Relaxed structures: P42/mnm RuO2(110) on P63/mmc Hf(10-10)

5 cells of RuO2(110) on 6 of Hf(10-10), with [1-10] along [1-210]; the film is strained by +0.7% and −3.1% in the plane and +1.4% along its normal. The learned potential PET-MAD placed the film on the substrate, for up to three pairs of terminations. DFT then relaxed up to 6 Å on each side of the interface, with the rest of the substrate held and the rest of the film rigid, and the same atoms of each slab alone.

The interface (60 Hf, 80 O and 40 Ru atoms), relaxed in r2SCAN+rVV10:
180
Lattice="6.3655 0 0 0 15.0661 0 0 0 38.4" pbc="T T F"
Hf 3.165 3.772 6.709
Hf 6.348 3.772 6.709
Hf 3.165 8.794 6.709
Hf 6.348 8.794 6.709
Hf 3.165 13.816 6.709
Hf 6.348 13.816 6.709
Hf 1.576 1.257 7.6
Hf 4.759 1.257 7.6
Hf 1.576 6.279 7.6
Hf 4.759 6.279 7.6
Hf 1.576 11.301 7.6
Hf 4.759 11.301 7.6
Hf 1.582 3.771 9.379
Hf 4.765 3.771 9.379
Hf 1.582 8.793 9.379
Hf 4.765 8.793 9.379
Hf 1.582 13.815 9.379
Hf 4.765 13.815 9.379
Hf 3.175 1.257 10.324
Hf 6.357 1.257 10.324
Hf 3.175 6.279 10.324
Hf 6.357 6.279 10.324
Hf 3.175 11.301 10.324
Hf 6.357 11.301 10.324
Hf 0 3.767 12.15
Hf 3.183 3.767 12.15
Hf 0 8.789 12.15
Hf 3.183 8.789 12.15
Hf 0 13.811 12.15
Hf 3.183 13.811 12.15
Hf 1.591 1.256 13.069
Hf 4.774 1.256 13.069
Hf 1.591 6.278 13.069
Hf 4.774 6.278 13.069
Hf 1.591 11.3 13.069
Hf 4.774 11.3 13.069
Hf 1.642 3.738 14.77
Hf 4.857 3.775 14.865
Hf 4.825 8.854 14.941
Hf 1.651 8.834 14.956
Hf 1.603 13.824 15.01
Hf 4.813 13.822 15.053
Hf 6.301 1.294 15.741
Hf 0.012 6.257 15.725
Hf 3.21 6.249 15.759
Hf 0.043 11.255 15.869
Hf 3.163 1.184 15.986
Hf 3.212 11.319 15.999
O 4.804 7.572 16.696
Hf 3.277 3.84 17.341
Hf 0.43 3.804 17.375
Hf 3.296 8.671 17.724
O 0.172 1.509 17.788
O 0.186 6.037 17.825
Hf 0.069 8.451 17.858
Hf 0.207 14.165 17.865
Hf 3.363 14.043 18.364
O 1.797 7.951 18.772
Hf 4.912 11.196 18.809
Hf 1.768 11.254 18.876
Hf 4.876 1.935 19.026
Hf 1.855 1.751 19.06
Hf 4.983 5.508 19.14
Hf 1.922 5.96 19.135
O 0.193 12.727 19.275
O 6.3 3.696 19.443
O 0.139 9.812 19.386
O 2.161 14.154 20.303
O 4.58 14.154 20.272
Ru 3.374 12.572 20.607
Ru 0.194 14.361 20.715
Ru 3.383 0.604 20.799
Ru 3.35 3.808 20.827
Ru 5.949 8.158 20.865
Ru 3.525 9.371 20.888
O 2.185 10.942 20.863
O 4.686 11.111 20.86
O 2.131 2.204 21.005
O 4.567 2.227 21.014
O 2.219 5.503 21.027
Ru 0.166 2.095 21.118
O 4.631 5.262 21.1
Ru 3.719 7.185 21.063
Ru 0.243 11.231 21.104
Ru 0.233 5.399 21.154
O 0.189 9.615 22.137
O 0.205 0.561 22.155
O 0.274 3.741 22.201
O 0.163 6.936 22.201
O 0.239 12.774 22.162
O 3.384 12.771 22.785
O 3.384 0.69 22.862
O 3.353 3.733 22.86
O 3.401 6.782 22.912
O 3.398 9.735 22.869
Ru 0.209 0.662 24.138
O 1.449 2.195 24.113
Ru 3.39 2.21 24.094
O 5.334 2.204 24.091
Ru 0.214 3.726 24.126
O 1.461 5.249 24.117
Ru 3.392 5.226 24.109
O 5.326 5.242 24.113
Ru 0.207 9.734 24.125
O 1.446 11.247 24.081
Ru 3.39 11.281 24.067
O 5.337 11.251 24.085
Ru 0.208 12.777 24.109
Ru 3.39 14.249 24.068
O 1.502 14.254 24.127
O 5.281 14.252 24.116
Ru 0.207 6.771 24.168
O 1.485 8.26 24.176
Ru 3.392 8.262 24.157
O 5.297 8.258 24.169
O 3.393 0.711 25.378
O 3.393 3.725 25.378
O 3.393 6.738 25.378
O 3.393 9.751 25.378
O 3.393 12.764 25.378
O 0.206 0.713 26.049
O 0.206 3.726 26.049
O 0.206 6.739 26.049
O 0.206 9.752 26.049
O 0.206 12.766 26.049
Ru 3.388 0.714 27.337
Ru 0.206 2.219 27.296
O 2.142 2.22 27.314
O 4.636 2.221 27.318
Ru 3.388 3.727 27.337
Ru 0.206 5.232 27.296
O 2.142 5.234 27.314
O 4.636 5.234 27.318
Ru 3.388 6.74 27.337
Ru 0.206 8.245 27.296
O 2.142 8.247 27.314
O 4.636 8.247 27.318
Ru 3.388 9.753 27.337
Ru 0.206 11.258 27.296
O 2.142 11.26 27.314
O 4.636 11.26 27.318
Ru 3.388 12.766 27.337
Ru 0.206 14.272 27.296
O 2.142 14.273 27.314
O 4.636 14.274 27.318
O 0.209 0.711 28.542
O 0.209 3.725 28.542
O 0.209 6.738 28.542
O 0.209 9.751 28.542
O 0.209 12.764 28.542
O 3.388 0.711 29.285
O 3.388 3.724 29.285
O 3.388 6.737 29.285
O 3.388 9.751 29.285
O 3.388 12.764 29.285
Ru 0.204 0.71 30.411
Ru 0.204 3.723 30.411
Ru 0.204 6.736 30.411
Ru 0.204 9.749 30.411
Ru 0.204 12.763 30.411
O 1.438 2.219 30.57
Ru 3.386 2.218 30.598
O 5.337 2.216 30.565
O 1.438 5.232 30.57
Ru 3.386 5.231 30.598
O 5.337 5.229 30.565
O 1.438 8.245 30.57
Ru 3.386 8.244 30.598
O 5.337 8.242 30.565
O 1.438 11.258 30.57
Ru 3.386 11.258 30.598
O 5.337 11.256 30.565
O 1.438 14.271 30.57
Ru 3.386 14.271 30.598
O 5.337 14.269 30.565
O 3.385 0.712 31.735
O 3.385 3.725 31.735
O 3.385 6.738 31.735
O 3.385 9.751 31.735
O 3.385 12.764 31.735

The strained slab of P42/mnm RuO2(110) alone (80 O and 40 Ru atoms), relaxed in r2SCAN+rVV10:
120
Lattice="6.3655 0 0 0 15.0661 0 0 0 25.6" pbc="T T F"
O 0.351 6.776 6.646
O 0.352 0.773 6.939
O 0.352 3.834 6.926
O 0.351 9.718 6.929
O 0.352 12.78 6.935
Ru 0.352 2.315 8.049
Ru 0.352 5.396 7.98
Ru 0.352 8.155 7.98
Ru 0.352 11.238 8.049
Ru 0.352 14.308 7.98
O 2.312 14.309 8.049
O 4.757 14.309 8.05
O 2.308 2.278 8.098
O 4.761 2.278 8.099
O 2.296 5.293 8.079
O 4.773 5.293 8.08
O 2.296 8.259 8.079
O 4.773 8.259 8.08
O 2.307 11.274 8.099
O 4.762 11.274 8.1
Ru 3.534 0.754 8.236
Ru 3.534 3.784 8.235
Ru 3.534 9.768 8.235
Ru 3.534 12.798 8.236
Ru 3.534 6.776 8.275
O 0.353 0.723 9.344
O 0.353 3.786 9.343
O 0.351 9.766 9.343
O 0.352 12.83 9.345
O 0.352 6.776 9.401
O 3.533 0.748 10.09
O 3.533 3.77 10.094
O 3.534 6.776 10.112
O 3.534 9.782 10.094
O 3.534 12.804 10.09
Ru 0.351 0.751 11.277
O 1.6 2.263 11.294
Ru 3.534 2.257 11.342
O 5.468 2.263 11.293
Ru 0.351 3.773 11.278
O 1.609 5.269 11.326
O 5.459 5.269 11.324
Ru 0.351 6.777 11.319
O 1.609 8.284 11.326
O 5.459 8.284 11.324
Ru 0.351 9.78 11.277
O 1.6 11.29 11.295
Ru 3.534 11.295 11.342
O 5.468 11.29 11.292
Ru 0.351 12.802 11.277
O 1.604 14.31 11.309
Ru 3.534 14.309 11.346
O 5.465 14.309 11.307
Ru 3.534 5.267 11.355
Ru 3.534 8.284 11.355
O 3.535 0.749 12.585
O 3.535 3.763 12.585
O 3.535 6.776 12.585
O 3.535 9.789 12.585
O 3.535 12.802 12.585
O 0.348 0.751 13.256
O 0.348 3.764 13.256
O 0.348 6.777 13.256
O 0.348 9.79 13.256
O 0.348 12.804 13.256
Ru 3.53 0.751 14.545
Ru 0.348 2.257 14.503
O 2.284 2.258 14.521
O 4.778 2.259 14.526
Ru 3.53 3.765 14.545
Ru 0.348 5.27 14.503
O 2.284 5.271 14.521
O 4.778 5.272 14.526
Ru 3.53 6.778 14.545
Ru 0.348 8.283 14.503
O 2.284 8.285 14.521
O 4.778 8.285 14.526
Ru 3.53 9.791 14.545
Ru 0.348 11.296 14.503
O 2.284 11.298 14.521
O 4.778 11.298 14.526
Ru 3.53 12.804 14.545
Ru 0.348 14.309 14.503
O 2.284 14.311 14.521
O 4.778 14.312 14.526
O 0.351 0.749 15.75
O 0.351 3.763 15.75
O 0.351 6.776 15.75
O 0.351 9.789 15.75
O 0.351 12.802 15.75
O 3.53 0.749 16.492
O 3.53 3.762 16.492
O 3.53 6.775 16.492
O 3.53 9.788 16.492
O 3.53 12.802 16.492
Ru 0.346 0.748 17.618
Ru 0.346 3.761 17.618
Ru 0.346 6.774 17.618
Ru 0.346 9.787 17.618
Ru 0.346 12.8 17.618
O 1.58 2.257 17.777
Ru 3.528 2.256 17.806
O 5.478 2.254 17.772
O 1.58 5.27 17.777
Ru 3.528 5.269 17.806
O 5.478 5.267 17.772
O 1.58 8.283 17.777
Ru 3.528 8.282 17.806
O 5.478 8.28 17.772
O 1.58 11.296 17.777
Ru 3.528 11.296 17.806
O 5.478 11.294 17.772
O 1.58 14.309 17.777
Ru 3.528 14.309 17.806
O 5.478 14.307 17.772
O 3.527 0.749 18.942
O 3.527 3.763 18.942
O 3.527 6.776 18.942
O 3.527 9.789 18.942
O 3.527 12.802 18.942
